Relaxed structures: amorphous SiO2/HfO2 with an oxide layer of 75% Ge and 25% Ag

Each slab has the added oxide between SiO2 below and HfO2 above. Learned potentials melted, quenched and relaxed it. DFT then relaxed only its middle, for up to 12 steps.

A slab (Ag2Ge6Hf24O109Si24), relaxed in r2SCAN:
165
Lattice="10.5 0 0 0 10.5 0 0 0 29" pbc="T T F"
O 1.002 2.716 5.298
O 2.278 7.878 5.32
O 2.104 0.169 5.361
O 9.487 4.816 5.415
O 1.642 5.239 5.427
O 3.65 2.209 5.563
O 10.461 9.365 5.622
Si 0.465 4.179 5.84
Si 2.14 1.703 5.913
Si 1.547 9.244 5.902
O 4.192 6.049 6.005
Si 2.596 6.413 6.025
O 9.032 7.354 6.006
O 7.857 9.764 5.969
O 6.905 5.936 6.063
O 5.622 3.816 6.162
O 6.033 1.217 6.335
Si 8.516 5.862 6.276
Si 9.152 8.893 6.434
Si 4.952 2.414 6.511
Si 5.515 5.344 6.678
Si 6.982 0.121 7.037
O 0.287 3.91 7.43
O 2.01 1.713 7.549
O 1.738 9.137 7.505
O 2.138 6.531 7.58
O 8.753 5.523 7.84
O 6.092 9.52 7.867
O 8.085 0.843 8.021
O 4.447 2.524 8.061
O 9.304 9.105 8.069
O 5.449 5.414 8.314
O 3.814 0.083 8.429
Si 2.284 7.912 8.402
Si 9.769 4.477 8.53
Si 3.244 1.565 8.591
O 3.886 8.082 8.651
Si 4.805 9.402 8.838
Si 9.214 0.057 8.851
O 0.224 0.624 8.928
O 9.068 3.208 9.297
O 0.142 5.336 9.556
O 1.762 7.953 9.893
O 2.489 1.585 10.043
Si 5.414 5.547 9.956
O 8.659 0.578 10.329
Si 1.007 0.949 10.341
O 6.772 4.752 10.39
O 5.317 9.535 10.383
Si 9.086 2.163 10.566
O 4.003 4.948 10.56
O 5.576 7.012 10.656
O 0.122 2.084 11.108
Si 0.051 5.779 11.095
O 10.293 7.38 11.201
O 0.91 10.051 11.155
Si 1.029 8.434 11.251
Si 5.592 8.388 11.523
O 8.004 2.775 11.607
Si 7.735 4.412 11.645
O 9.219 5.065 11.698
O 1.488 5.287 11.702
Si 3.076 4.975 11.931
O 7.006 8.622 12.255
Ag 6.298 1.278 12.49
O 1.784 8.165 12.62
O 3.272 3.582 12.743
O 4.493 8.618 12.705
O 6.894 4.771 12.944
O 3.679 6.076 12.944
Ge 3.214 7.669 13.43
O 9.304 8.076 13.484
O 8.068 0.08 13.575
Si 7.942 8.925 13.558
O 4.71 1.635 14.034
Ge 4.005 3.242 14.307
O 7.607 2.632 14.599
Ge 6.98 4.269 14.62
O 2.079 10.473 14.931
Ge 8.442 1.143 14.982
O 10.172 1.461 14.971
O 5.263 4.272 14.971
O 7.482 8.424 15.047
O 2.9 7.773 15.112
O 0.709 6.239 15.243
O 8.05 5.439 15.341
Hf 3.906 0.422 15.442
Hf 9.562 7.474 15.39
O 2.861 2.906 15.574
Ag 0.472 3.774 15.622
Ge 0.62 0.201 15.836
O 10.239 9.215 15.837
O 5.149 9.509 15.784
Si 2.016 6.757 16.107
O 7.979 0.351 16.414
O 3.142 5.694 16.591
Hf 6.79 9.231 16.854
O 3.796 1.103 17.241
Ge 8.123 5.423 17.242
O 8.556 7.156 17.202
O 9.409 4.253 17.307
O 0.882 0.852 17.418
O 6.504 4.747 17.436
O 1.343 7.533 17.352
Hf 2.919 2.961 17.743
O 5.958 7.54 17.873
O 6.017 0.301 17.995
O 1.273 3.864 18.129
Hf 4.534 6.005 18.061
O 4.429 3.985 18.479
O 7.899 9.23 18.924
Hf 4.247 0.299 19.152
O 7.966 2.539 19.183
Hf 10.129 4.071 19.19
O 8.149 5.495 19.237
O 3.236 6.764 19.215
O 2.673 9.572 19.157
Hf 1.131 0.514 19.387
O 2.786 1.757 19.397
Hf 6.434 3.863 19.356
Hf 1.488 7.604 19.363
Hf 7.258 0.63 19.493
Hf 7.203 7.385 19.478
O 5.553 1.996 19.9
O 0.053 2.19 19.932
O 5.701 5.831 19.882
O 0.309 5.894 19.857
O 0.234 9.251 19.903
O 5.511 9.428 20.008
O 1.522 0.52 21.545
O 6.769 0.516 21.533
O 6.772 4.023 21.535
O 1.522 7.513 21.544
O 6.77 7.515 21.539
O 1.525 4.018 21.551
O 4.242 0.509 21.733
O 9.497 0.519 21.734
O 4.247 4.012 21.742
O 9.498 4.016 21.739
O 4.246 7.509 21.739
O 9.497 7.517 21.733
Hf 0.115 2.267 22.033
Hf 5.358 2.261 22.017
Hf 0.116 5.766 22.03
Hf 5.364 5.762 22.027
Hf 0.113 9.266 22.024
Hf 5.359 9.262 22.022
Hf 2.778 0.508 23.13
Hf 8.025 0.516 23.118
Hf 2.781 4.009 23.135
Hf 8.025 4.016 23.122
Hf 2.778 7.508 23.13
Hf 8.028 7.516 23.121
O 1.486 2.261 23.508
O 6.733 2.268 23.484
O 1.486 5.768 23.507
O 6.735 5.767 23.501
O 9.175 5.768 23.548
O 1.486 9.265 23.496
O 6.734 9.272 23.491
O 9.175 9.266 23.547
O 3.929 2.256 23.552
O 9.173 2.265 23.554
O 3.929 5.758 23.557
O 3.929 9.258 23.555

A slab (Ag2Ge6Hf24O109Si24), relaxed in r2SCAN:
165
Lattice="10.5 0 0 0 10.5 0 0 0 29" pbc="T T F"
O 3.56 4.599 5.178
O 1.228 3.155 5.381
O 6.222 5.467 5.432
O 5.62 2.829 5.504
O 1.014 5.761 5.531
O 0.452 0.403 5.775
Si 5.069 4.354 5.824
Si 2.032 4.522 5.83
O 8.871 6.285 5.846
O 6.392 0.08 5.889
O 6.923 8.059 5.953
O 0.21 8.219 6.036
Si 7.275 6.494 6.187
Si 0.953 1.858 6.342
Si 10.4 6.647 6.332
Si 6.131 1.59 6.456
Si 10.399 9.663 6.708
Si 7.186 9.444 6.768
O 8.786 9.761 6.878
O 2.431 1.623 6.951
O 7.603 1.926 7.015
O 10.278 2.245 7.396
O 4.848 4.446 7.431
O 2.263 4.556 7.442
O 5.017 1.381 7.61
O 8.531 4.134 7.771
O 7.056 6.276 7.779
Si 8.781 2.547 7.903
O 0.083 6.417 7.942
Si 3.51 1.493 8.143
O 0.661 9.747 8.154
O 6.623 9.384 8.303
Si 3.548 4.322 8.4
Si 7.683 5.137 8.71
O 3.064 0.186 8.953
O 3.448 2.837 9.048
Si 1.693 9.894 9.333
O 8.606 1.887 9.381
O 0.258 4.016 9.35
Si 10.452 5.564 9.354
O 6.606 4.39 9.625
O 3.471 5.431 9.57
O 8.831 5.79 9.713
O 2.323 8.525 9.861
Si 6.423 9.273 9.912
O 4.907 8.905 10.304
O 0.777 0.039 10.491
O 6.854 0.221 10.536
O 1.024 6.21 10.461
O 7.275 8.064 10.62
Si 7.959 1.389 10.764
Si 2.558 5.857 10.857
Si 3.488 8.598 10.989
Ag 0.753 2.969 11.058
Si 6.625 4.105 11.209
O 7.359 2.697 11.528
O 5.094 4.01 11.593
O 3.354 7.094 11.6
O 9.089 0.76 11.757
Si 0.089 0.228 11.927
O 2.61 4.592 11.919
Ge 7.512 7.097 12.05
O 3.202 9.829 12.013
O 7.205 5.367 12.06
O 9.193 7.228 12.432
O 3.653 2.161 12.527
Si 3.857 3.76 12.548
O 1.077 1.354 12.613
Ge 2.738 0.745 12.897
O 0.248 9.449 12.897
O 6.571 7.584 13.495
Ge 9.749 8.283 13.704
O 4.319 4.306 14.03
O 2.884 0.293 14.53
Ag 6.442 5.18 14.53
O 2.006 5.544 14.53
O 8.434 9.15 14.451
O 9.891 4.55 14.641
O 0.088 7.25 14.807
Si 7.026 8.414 14.87
Si 0.479 5.684 15.016
O 5.858 9.514 15.216
Ge 3.199 4.598 15.39
O 2.46 3.025 15.56
Ge 2.572 1.321 15.928
O 7.283 7.462 16.129
Si 5.768 0.149 16.367
O 7.076 1.06 16.4
O 7.562 4.842 16.384
O 1.005 0.853 16.466
O 4.283 0.942 16.54
Hf 9.258 4.012 16.541
O 0.498 5.343 16.641
O 3.952 5.377 16.704
Hf 7.407 6.379 17.84
O 9.169 2.471 17.918
O 5.776 10.088 17.947
O 5.396 7.484 18.048
O 9.414 7.527 18.148
O 2.49 2.064 18.249
O 9.11 5.057 18.314
O 2.497 10.005 18.307
O 9.398 10.326 18.271
Hf 7.653 0.907 18.423
Ge 4.188 6.111 18.416
O 2.433 6.947 18.367
Hf 0.748 0.636 18.48
O 5.862 5.199 18.496
Hf 0.429 6.209 18.527
O 5.851 2.119 18.59
Hf 4.137 0.806 18.736
O 3.729 4.618 19.45
O 0.68 4.508 19.594
Hf 5.834 8.574 19.72
Hf 9.273 8.777 19.715
Hf 2.268 3.285 19.821
Hf 9.194 3.483 19.806
Hf 5.74 3.662 19.803
Hf 2.431 8.549 19.753
O 7.478 9.82 19.796
O 0.658 9.667 19.933
O 7.517 7.287 19.956
O 0.574 1.964 20.128
O 4.197 9.787 20.088
O 7.925 1.875 20.193
O 7.533 4.395 20.221
O 0.578 7.238 20.246
O 4.157 7.179 20.209
O 4.019 2.116 20.307
O 2.346 3.119 21.872
O 5.849 3.123 21.869
O 9.34 3.126 21.873
O 2.362 8.369 21.865
O 5.856 8.372 21.865
O 9.348 8.373 21.872
O 2.351 0.593 22.061
O 5.855 0.597 22.06
O 9.353 0.596 22.064
O 2.354 5.841 22.065
O 5.854 5.844 22.067
O 9.354 5.847 22.075
Hf 4.103 1.711 22.35
Hf 0.602 1.709 22.355
Hf 7.603 1.715 22.352
Hf 0.607 6.957 22.355
Hf 4.106 6.96 22.352
Hf 7.603 6.963 22.357
Hf 5.855 9.625 23.45
Hf 2.352 4.373 23.457
Hf 5.851 4.373 23.457
Hf 9.35 4.374 23.462
Hf 2.357 9.622 23.45
Hf 9.354 9.626 23.455
O 0.596 3.077 23.828
O 4.101 3.079 23.825
O 7.595 3.081 23.83
O 0.611 8.328 23.822
O 4.11 8.33 23.823
O 7.6 8.332 23.829
O 0.604 0.268 23.881
O 4.104 0.272 23.875
O 7.606 0.275 23.878
O 0.606 5.519 23.887
O 4.1 5.523 23.883
O 7.601 5.524 23.887

A slab (Ag2Ge6Hf24O109Si24), relaxed in r2SCAN:
165
Lattice="10.5 0 0 0 10.5 0 0 0 29" pbc="T T F"
O 8.038 7.598 5.299
O 9.515 9.741 5.322
O 1.297 8.131 5.384
O 1.598 0.231 5.549
O 1.614 5.299 5.502
O 8.597 4.931 5.684
O 2.584 2.646 5.798
O 6.602 9.758 5.778
Si 8.099 9.102 5.929
Si 0.568 9.525 5.882
Si 1.216 6.733 6.225
O 4.185 0.449 6.26
O 0.085 3.268 6.296
Si 1.607 3.85 6.306
Si 8.619 6.443 6.263
Si 2.69 1.112 6.381
O 10.165 6.702 6.664
Si 9.147 3.828 6.76
O 7.977 2.748 6.926
Si 5.559 10.349 6.917
O 8.351 9.051 7.54
O 0.426 9.484 7.508
O 7.773 6.522 7.635
O 2.138 6.81 7.56
O 6.371 1.012 7.665
O 2.039 4.202 7.825
O 2.243 1.185 7.951
O 9.152 0.88 8.126
Si 7.746 1.691 8.121
O 5.19 9.317 8.149
O 9.245 4.48 8.268
Si 9.56 9.828 8.296
Si 2.451 5.575 8.573
Si 8.066 5.465 8.816
O 4.051 5.562 8.818
O 6.657 4.666 8.895
Si 2.652 0.976 9.529
O 7.507 2.083 9.677
Si 4.951 9.345 9.703
O 4.013 0.148 9.772
Si 5.302 5.071 9.753
O 9.277 9.335 9.81
O 1.546 5.818 9.875
O 1.405 0.253 10.256
O 8.462 6.061 10.255
O 4.073 8.164 10.326
O 6.472 9.234 10.298
O 3.007 2.267 10.448
O 5.034 3.71 10.505
Si 8 9.338 10.814
O 5.439 6.146 10.992
O 1.31 8.323 10.963
Si 7.176 1.648 11.202
Si 1.44 6.74 11.198
Si 4.354 2.543 11.326
O 5.573 1.437 11.45
O 7.978 0.26 11.59
Si 4.32 7.184 11.605
Si 1.479 9.808 11.582
Si 8.916 6.543 11.727
O 8.361 8.107 11.83
O 0.008 6.359 11.876
O 2.866 6.494 11.965
O 7.763 2.77 12.191
O 2.833 9.973 12.445
O 0.242 10.159 12.566
O 3.971 3.009 12.812
O 8.176 5.744 12.942
O 4.835 8.022 12.876
Ge 8.582 2.535 13.723
O 10.205 3.042 13.674
Ag 7.013 8.009 13.942
Hf 4.032 9.605 13.983
Hf 9.614 9.924 14.09
O 8.325 0.905 14.315
O 9.479 7.935 14.301
Si 3.796 2.6 14.365
O 0.525 5.624 14.425
O 6.096 9.93 14.407
Ge 7.633 5.294 14.549
O 4.064 1.026 14.594
O 2.275 2.841 14.828
O 7.689 3.607 14.806
O 6.206 6.038 15.106
Si 10.203 6.772 15.135
Hf 0.722 3.812 15.28
O 2.927 8.656 15.273
O 4.704 3.495 15.368
O 0.093 10.318 15.689
O 3.148 5.89 15.787
O 8.894 5.927 15.829
Ge 6.501 0.103 15.962
O 9.959 2.533 16.303
O 0.603 7.388 16.314
Ge 2.388 7.359 16.284
Hf 4.869 5.167 16.498
O 6.775 1.658 16.653
O 7.747 9.508 16.744
Ge 0.053 1.037 16.92
O 5.138 9.978 16.913
Ag 4.136 1.757 17.025
O 1.104 4.388 17.258
O 6.931 4.462 17.488
O 4.944 6.957 17.567
O 1.6 0.895 17.667
Hf 8.481 5.748 17.892
O 2.404 7.612 18.035
Hf 7.743 2.677 18.07
Hf 5.938 8.612 18.147
O 9.182 0.933 18.153
O 4.044 4.568 18.28
O 7.527 7.293 18.306
Ge 8.544 9.77 18.371
O 9.989 8.887 18.483
O 9.253 3.84 18.683
Hf 0.704 4.306 19.098
O 10.099 6.138 19.057
O 4.133 1.898 19.26
Hf 0.822 7.755 19.303
Hf 2.515 0.822 19.424
Hf 3.939 6.801 19.422
O 4.617 8.644 19.532
O 7.226 9.699 19.48
O 6.682 2.7 19.719
Hf 4.882 3.721 19.846
O 1.535 2.507 19.89
O 1.972 5.911 19.915
O 1.797 9.428 19.95
O 5.432 5.721 20.098
O 3.241 0.623 21.544
O 8.492 0.622 21.548
O 3.239 4.123 21.546
O 8.491 4.122 21.55
O 3.241 7.623 21.542
O 8.493 7.621 21.548
O 0.713 0.622 21.736
O 5.963 0.623 21.74
O 0.711 4.123 21.741
O 5.961 4.12 21.74
O 0.712 7.623 21.739
O 5.965 7.621 21.739
Hf 1.827 2.374 22.027
Hf 7.079 2.373 22.032
Hf 1.826 5.874 22.026
Hf 7.078 5.871 22.03
Hf 1.828 9.373 22.025
Hf 7.079 9.372 22.03
Hf 4.491 0.621 23.13
Hf 9.744 0.621 23.131
Hf 4.49 4.12 23.131
Hf 9.741 4.122 23.134
Hf 4.492 7.621 23.127
Hf 9.742 7.622 23.133
O 3.196 2.374 23.502
O 8.448 2.374 23.507
O 3.195 5.877 23.501
O 8.446 5.874 23.506
O 3.197 9.375 23.5
O 8.447 9.375 23.505
O 0.389 2.371 23.554
O 5.638 2.371 23.557
O 0.388 5.873 23.555
O 5.636 5.87 23.552
O 0.39 9.373 23.553
O 5.638 9.371 23.553

A slab (Ag2Ge6Hf24O109Si24), relaxed in r2SCAN:
165
Lattice="10.5 0 0 0 10.5 0 0 0 29" pbc="T T F"
O 3.55 8.438 5.289
O 6.117 7.909 5.35
O 8.722 7.001 5.521
O 0.806 8.001 5.483
O 2.307 5.9 5.73
O 5.354 0.035 5.948
Si 2.321 7.546 5.911
O 6.654 5.325 5.991
Si 4.986 8.916 5.975
Si 7.18 6.887 6.081
O 6.625 2.439 6.353
Si 10.06 7.42 6.387
O 7.717 10.283 6.817
Si 6.469 0.862 6.873
O 0.992 3.598 6.924
Si 6.401 3.985 6.934
Si 1.484 5.181 6.978
O 0.138 6.085 7.148
O 9.618 8.591 7.439
O 4.889 4.062 7.503
O 2.421 7.739 7.526
O 7.299 7.582 7.567
O 4.834 8.659 7.582
Si 8.091 9.01 7.804
O 7.447 4.266 8.133
O 2.571 5.163 8.204
Si 1.266 2.675 8.259
O 0.709 1.144 8.371
O 2.889 2.609 8.45
Si 3.432 8.661 8.376
O 2.777 10.134 8.369
O 6.251 1.048 8.498
Si 3.678 4.028 8.57
Si 1.408 10.387 9.236
O 7.778 9.537 9.303
O 0.994 8.783 9.43
O 0.598 3.616 9.489
Si 7.421 4.854 9.641
O 6.275 6.052 9.597
Si 6.814 0.274 9.777
O 3.883 8.046 9.799
O 4.161 4.295 10.062
O 8.922 5.05 10.065
O 0.574 6.291 10.313
Si 10.468 4.778 10.45
O 5.48 10.343 10.58
Si 5.322 5.233 10.663
O 1.341 0.354 10.794
O 7.707 1.224 10.764
Si 0.94 7.798 10.753
O 6.576 4.17 10.954
Si 3.858 7.659 11.366
O 4.584 6.234 11.661
O 2.287 7.632 11.675
O 0.025 8.7 11.741
O 0.016 4.32 11.996
Si 0.57 10.217 12.12
Si 8.113 0.641 12.23
Si 5.555 9.979 12.159
O 9.691 0.535 12.363
O 4.64 8.677 12.352
O 7.171 9.805 12.421
O 5.053 0.72 13.067
O 1.571 10.362 13.356
O 7.638 1.631 13.462
Ag 6.408 3.738 13.47
Si 0.242 4.385 13.601
O 1.428 3.309 13.875
O 8.406 6.629 13.856
O 0.464 5.965 14.037
O 5.704 5.637 14.336
O 10.425 8.617 14.443
O 9.442 3.927 14.451
Si 9.862 7.076 14.496
Ge 4.65 0.942 14.758
O 3.909 2.509 14.903
Si 7.731 1.002 14.977
O 8.287 10.007 14.961
Ge 7.114 6.308 15.065
Ag 3.88 6.591 15.309
Hf 1.75 9.779 15.265
O 3.737 10.125 15.293
Ge 2.242 2.874 15.373
O 6.229 1.117 15.666
O 8.727 1.848 15.882
O 6.734 7.729 15.997
O 2.247 8.009 15.997
Ge 8.943 3.586 16.113
O 7.569 4.767 16.14
O 9.339 7.252 16.067
Ge 9.279 9.045 16.066
O 1.583 1.351 16.159
O 2.199 4.396 16.174
O 0.288 9.572 16.868
O 10.204 3.675 17.34
O 8.296 9.497 17.582
O 5.378 2.913 17.825
O 5.49 6.274 17.81
O 7.886 2.929 17.914
O 2.832 6.342 17.917
O 0.355 6.397 17.907
Hf 1.616 8.01 17.939
O 5.645 9.934 17.901
O 2.577 10.052 17.915
Hf 1.521 4.74 18.046
Hf 6.673 8.025 18.013
Hf 6.521 1.264 18.136
O 2.428 2.754 18.14
Ge 1.725 1.122 18.179
Hf 6.691 4.677 18.242
O 7.964 6.376 18.194
O 0.073 1.143 18.895
Hf 9.374 2.98 19.303
Hf 4.06 2.925 19.416
Hf 4.167 6.36 19.394
Hf 9.492 6.421 19.405
O 0.06 8.323 19.403
Hf 9.304 9.84 19.352
Hf 4.147 9.854 19.377
O 0.063 4.568 19.65
O 5.259 8.107 19.558
O 8.018 1.072 19.692
O 5.231 1.179 19.66
O 5.282 4.606 19.721
O 2.765 8.161 19.748
O 2.762 4.64 19.807
O 7.991 8.286 19.834
O 2.712 1.066 19.851
O 8.017 4.54 19.855
O 3.898 2.89 21.487
O 9.147 2.887 21.485
O 3.899 6.379 21.485
O 9.147 6.384 21.485
O 3.901 9.88 21.481
O 9.153 9.882 21.485
O 1.368 2.883 21.676
O 6.619 2.884 21.679
O 1.369 6.381 21.676
O 6.62 6.382 21.681
O 1.373 9.883 21.683
O 6.624 9.881 21.674
Hf 2.485 1.134 21.966
Hf 7.736 1.134 21.961
Hf 2.488 4.633 21.968
Hf 7.737 4.633 21.968
Hf 2.488 8.131 21.963
Hf 7.74 8.132 21.967
Hf 5.15 2.882 23.072
Hf 10.399 2.883 23.07
Hf 5.15 6.381 23.073
Hf 10.401 6.382 23.07
Hf 5.153 9.88 23.065
Hf 10.4 9.881 23.072
O 3.853 1.135 23.437
O 9.101 1.136 23.438
O 3.855 4.64 23.446
O 9.105 4.64 23.443
O 3.857 8.133 23.436
O 9.107 8.134 23.442
O 1.044 1.134 23.495
O 6.295 1.13 23.486
O 1.048 4.63 23.493
O 6.299 4.629 23.497
O 1.05 8.13 23.493
O 6.3 8.134 23.494

A slab (Ag2Ge6Hf24O109Si24), relaxed in r2SCAN:
165
Lattice="10.5 0 0 0 10.5 0 0 0 29" pbc="T T F"
O 10.174 3.996 5.301
O 0.719 6.55 5.369
O 10.313 9.225 5.462
O 7.575 3.194 5.603
O 9.475 1.37 5.692
O 2.319 4.42 5.679
O 6.128 1.006 5.779
Si 0.816 5 5.933
Si 9.132 2.937 6.009
O 4.923 3.544 5.954
Si 0.765 8.012 6.072
O 2.261 8.677 6.133
O 4.152 6.164 6.221
Si 10.264 0.127 6.346
Si 6.217 2.586 6.28
O 5.412 8.695 6.355
O 3.888 0.28 6.532
Si 3.755 4.588 6.452
O 1.303 0.606 6.562
Si 5.433 10.312 6.673
Si 2.505 10.096 6.935
Si 4.936 7.294 7.098
O 0.504 5.069 7.531
O 6.242 6.45 7.545
O 9.269 3.171 7.613
O 0.287 7.834 7.617
O 9.679 10.195 7.809
O 6.409 2.52 7.905
O 3.454 4.271 8.016
O 8.171 8.088 7.966
O 6.099 10.469 8.156
Si 9.75 4.507 8.399
O 4.032 7.667 8.402
Si 9.619 8.668 8.366
O 8.523 5.543 8.525
Si 7.463 6.754 8.538
O 2.544 9.824 8.527
Si 6.594 1.3 8.966
Si 3.358 8.725 9.4
Si 3.03 3.767 9.458
O 8.034 0.944 9.622
O 2.337 2.353 9.571
O 10.191 4.106 9.882
O 9.588 9.098 9.941
O 6.856 7.234 10.002
O 0.124 1.1 10.141
O 5.547 1.524 10.176
O 2.471 5.021 10.35
O 4.707 9.044 10.275
Si 9.318 0.2 10.377
O 2.21 8.184 10.378
O 4.483 3.808 10.512
O 4.627 6.467 10.942
Si 5.587 7.785 10.864
Ge 1.619 1.569 11.083
Si 3.794 5.184 11.291
Si 4.884 2.334 11.39
Si 10.189 3.977 11.503
Si 1.884 8.85 11.834
O 1.717 10.438 11.8
O 3.452 1.852 11.905
O 8.94 0.089 11.954
O 0.792 2.877 11.982
O 8.637 3.736 11.995
O 0.131 5.433 12.049
O 0.627 8.022 12.406
O 5.831 8.231 12.396
O 6.005 2.736 12.494
O 3.16 8.431 12.727
O 3.683 4.815 12.827
Si 0.4 6.591 13.111
Ge 7.593 3.11 13.262
Si 8.519 0.222 13.496
Si 4.579 8.397 13.456
O 6.958 10.33 13.658
O 8.546 1.804 13.964
O 1.739 6.219 14.055
Ge 3.416 5.746 14.314
O 9.836 6.687 14.296
O 4.633 6.995 14.283
O 4.589 9.649 14.464
O 9.364 9.884 14.573
O 7.195 3.913 14.744
Ag 4.227 2.639 14.833
Ge 6.047 10.296 15.163
O 3.831 4.749 15.628
Ag 6.815 6.133 15.564
O 5.909 1.422 15.761
Hf 0.461 6.529 15.978
O 0.865 4.616 16.085
O 2.044 7.703 16.181
O 6.801 9.09 16.211
Hf 8.949 9.436 16.459
Hf 7.427 2.705 16.567
O 9.219 7.385 16.774
O 8.257 0.811 17.089
O 8.958 3.857 17.05
O 4.88 7.038 17.099
O 6.322 4.277 17.331
O 0.139 9.809 17.341
Ge 3.216 7.887 17.447
O 4.153 9.41 17.436
Ge 0.096 4.115 17.585
Hf 4.428 4.961 17.695
O 3.434 3.316 17.868
O 0.257 5.943 18.153
Hf 6.061 8.362 18.206
O 2.937 6.26 18.278
O 0.704 2.82 18.466
O 8.127 8.961 18.542
O 7.029 6.52 18.657
O 7.241 2.454 18.753
Hf 8.973 6.924 18.81
O 5.985 10.345 18.858
O 2.247 8.562 18.99
Hf 7.828 0.558 19.075
O 2.098 0.733 19.137
Hf 0.592 9.989 19.181
Hf 7.063 4.376 19.314
Hf 3.913 10.186 19.343
Hf 2.502 2.771 19.449
O 5.111 4.772 19.702
O 8.966 5.017 19.677
O 9.718 0.863 19.793
Hf 1.66 6.522 19.78
O 4.788 8.33 19.838
O 4.299 1.538 19.937
O 10.326 8.078 19.86
O 1.789 4.663 20.028
O 3.141 3.083 21.478
O 8.392 3.085 21.483
O 3.133 6.569 21.481
O 8.383 6.569 21.483
O 3.14 10.073 21.48
O 8.392 10.073 21.481
O 0.415 3.075 21.673
O 5.666 3.078 21.675
O 0.409 6.571 21.677
O 5.659 6.577 21.682
O 0.416 10.07 21.669
O 5.662 10.074 21.676
Hf 4.551 1.328 21.964
Hf 9.802 1.322 21.963
Hf 4.545 4.826 21.968
Hf 9.792 4.822 21.968
Hf 4.545 8.325 21.968
Hf 9.797 8.32 21.965
Hf 1.883 3.074 23.061
Hf 7.134 3.077 23.065
Hf 1.878 6.57 23.065
Hf 7.129 6.575 23.068
Hf 1.882 10.07 23.061
Hf 7.132 10.074 23.062
O 3.174 1.326 23.429
O 8.425 1.327 23.429
O 3.169 4.823 23.439
O 8.419 4.826 23.444
O 3.17 8.322 23.436
O 8.422 8.322 23.434
O 0.735 1.32 23.488
O 5.985 1.326 23.491
O 0.728 4.821 23.494
O 5.978 4.826 23.497
O 0.731 8.323 23.493
O 5.981 8.329 23.498
